Relaxed structures: P4/nmm HfSiS(001) on P4/mmm MnGa(001)

5 cells of HfSiS(001) on 8 of MnGa(001), with [2-10] along [110]; the film is strained by −0.5% and −0.5% in the plane and +0.6% along its normal. The learned potential PET-MAD placed the film on the substrate, for up to three pairs of terminations. DFT then relaxed up to 6 Å on each side of the interface, with the rest of the substrate held and the rest of the film rigid, and the same atoms of each slab alone.

The interface (32 Ga, 20 Hf, 32 Mn, 20 S and 20 Si atoms), relaxed in r2SCAN+rVV10:
124
Lattice="5.5319 5.5319 0 -5.5319 5.5319 0 0 0 43.2" pbc="T T F"
Ga -1.383 1.383 7.167
Ga 1.383 1.383 7.167
Ga -4.149 4.149 7.167
Ga -1.383 4.149 7.167
Ga 1.383 4.149 7.167
Ga 4.149 4.149 7.167
Ga -1.383 6.915 7.167
Ga 1.383 6.915 7.167
Mn 0 0 8.988
Mn -2.766 2.766 8.988
Mn 0 2.766 8.988
Mn 2.766 2.766 8.988
Mn -2.766 5.532 8.988
Mn 0 5.532 8.988
Mn 2.766 5.532 8.988
Mn 0 8.298 8.988
Ga -1.383 1.383 10.809
Ga 1.383 1.383 10.809
Ga -4.149 4.149 10.809
Ga -1.383 4.149 10.809
Ga 1.383 4.149 10.809
Ga 4.149 4.149 10.809
Ga -1.383 6.915 10.809
Ga 1.383 6.915 10.809
Mn 0 0 12.629
Mn -2.766 2.766 12.629
Mn 0 2.766 12.629
Mn 2.766 2.766 12.629
Mn -2.766 5.532 12.629
Mn 0 5.532 12.629
Mn 2.766 5.532 12.629
Mn 0 8.298 12.629
Ga -1.383 1.383 14.45
Ga 1.383 1.383 14.45
Ga -4.149 4.149 14.45
Ga -1.383 4.149 14.45
Ga 1.383 4.149 14.45
Ga 4.149 4.149 14.45
Ga -1.383 6.915 14.45
Ga 1.383 6.915 14.45
Mn -0.013 2.764 16.281
Mn 2.764 2.779 16.282
Mn -2.753 5.534 16.282
Mn 0.016 5.518 16.259
Mn 2.78 5.548 16.259
Mn -0.014 8.282 16.259
Mn 2.75 8.312 16.259
Mn 0.002 11.051 16.281
Ga 1.382 1.384 18.064
Ga -1.382 4.149 18.13
Ga 4.15 4.149 18.13
Ga 1.39 4.177 18.076
Ga -1.355 6.908 18.076
Ga 1.383 6.915 18.086
Ga 4.122 6.923 18.075
Ga 1.375 9.653 18.075
Mn -0.093 2.628 19.836
Mn 2.629 2.857 19.831
Mn -5.395 5.439 19.834
Mn -2.674 5.669 19.829
Mn 0.149 5.398 19.948
Mn 2.901 5.681 19.945
Mn 2.617 8.434 19.948
Mn -0.135 8.149 19.95
S 1.383 6.926 21.752
S 0.237 3.641 21.884
S -3.006 4.679 21.885
S 4.667 5.781 21.884
S -1.903 8.07 21.886
Hf 1.382 1.394 22.824
Hf -1.922 2.49 22.851
Hf 2.477 4.698 22.851
Hf -0.846 5.83 22.851
Hf 0.286 9.153 22.851
Si -0.273 1.945 24.975
Si 1.933 3.049 24.975
Si -1.384 4.16 24.981
Si 4.148 4.16 24.981
Si -4.702 5.271 24.975
Si 0.826 5.27 24.972
Si -2.495 6.374 24.975
Si 3.037 6.37 24.972
Si -0.274 7.482 24.972
Si 1.937 8.581 24.972
Hf 0.275 3.607 27.127
Hf -3.044 4.713 27.127
Hf 4.701 5.819 27.127
Hf 1.382 6.926 27.127
Hf -1.937 8.032 27.127
S 1.381 1.394 28.027
S -1.938 2.5 28.027
S 2.488 4.713 28.027
S -0.831 5.819 28.027
S 0.275 9.139 28.027
S 0.276 3.607 29.975
S -3.043 4.713 29.975
S 4.701 5.819 29.975
S 1.382 6.926 29.975
S -1.937 8.032 29.975
Hf 1.383 1.394 30.875
Hf -1.937 2.5 30.875
Hf 2.489 4.713 30.875
Hf -0.83 5.819 30.875
Hf 0.276 9.139 30.875
Si -0.279 1.947 33.005
Si 1.935 3.054 33.005
Si -1.384 4.161 33.005
Si 4.147 4.16 33.005
Si -4.703 5.267 33.005
Si 0.828 5.266 33.005
Si -2.492 6.373 33.005
Si 3.041 6.374 33.005
Si -0.278 7.48 33.005
Si 1.934 8.586 33.005
Hf 0.276 3.607 35.126
Hf -3.043 4.713 35.126
Hf 4.702 5.819 35.126
Hf 1.382 6.926 35.126
Hf -1.937 8.032 35.126
S 1.382 1.394 36.113
S -1.937 2.5 36.113
S 2.488 4.713 36.113
S -0.831 5.819 36.113
S 0.276 9.138 36.113

The strained slab of P4/nmm HfSiS(001) alone (20 Hf, 20 S and 20 Si atoms), relaxed in r2SCAN+rVV10:
60
Lattice="5.5319 5.5319 0 -5.5319 5.5319 0 0 0 28" pbc="T T F"
S 0.277 3.608 6.837
S -3.042 4.714 6.837
S 4.702 5.821 6.837
S 1.383 6.927 6.837
S -1.936 8.034 6.837
Hf 1.383 1.395 7.845
Hf -1.936 2.502 7.845
Hf 2.49 4.714 7.845
Hf -0.83 5.821 7.845
Hf 0.277 9.14 7.845
Si -0.276 1.948 9.973
Si 1.937 3.055 9.973
Si -1.383 4.161 9.973
Si 4.149 4.161 9.973
Si -4.702 5.268 9.973
Si 0.83 5.267 9.973
Si -2.489 6.374 9.973
Si 3.043 6.374 9.973
Si -0.276 7.48 9.973
Si 1.936 8.587 9.973
Hf 0.277 3.608 12.124
Hf -3.042 4.714 12.124
Hf 4.703 5.82 12.124
Hf 1.383 6.927 12.124
Hf -1.936 8.033 12.124
S 1.383 1.395 13.024
S -1.936 2.501 13.024
S 2.489 4.714 13.024
S -0.83 5.82 13.024
S 0.277 9.14 13.024
S 0.278 3.607 14.971
S -3.042 4.714 14.971
S 4.703 5.82 14.971
S 1.384 6.927 14.971
S -1.935 8.033 14.971
Hf 1.384 1.395 15.871
Hf -1.935 2.501 15.871
Hf 2.491 4.714 15.871
Hf -0.829 5.82 15.871
Hf 0.278 9.139 15.871
Si -0.277 1.948 18.002
Si 1.937 3.055 18.002
Si -1.383 4.162 18.002
Si 4.148 4.161 18.002
Si -4.702 5.268 18.002
Si 0.829 5.268 18.002
Si -2.49 6.374 18.002
Si 3.043 6.375 18.002
Si -0.276 7.481 18.002
Si 1.936 8.587 18.002
Hf 0.278 3.607 20.123
Hf -3.041 4.714 20.123
Hf 4.703 5.82 20.123
Hf 1.384 6.927 20.123
Hf -1.935 8.033 20.123
S 1.384 1.395 21.11
S -1.935 2.501 21.11
S 2.49 4.714 21.11
S -0.829 5.82 21.11
S 0.277 9.139 21.11
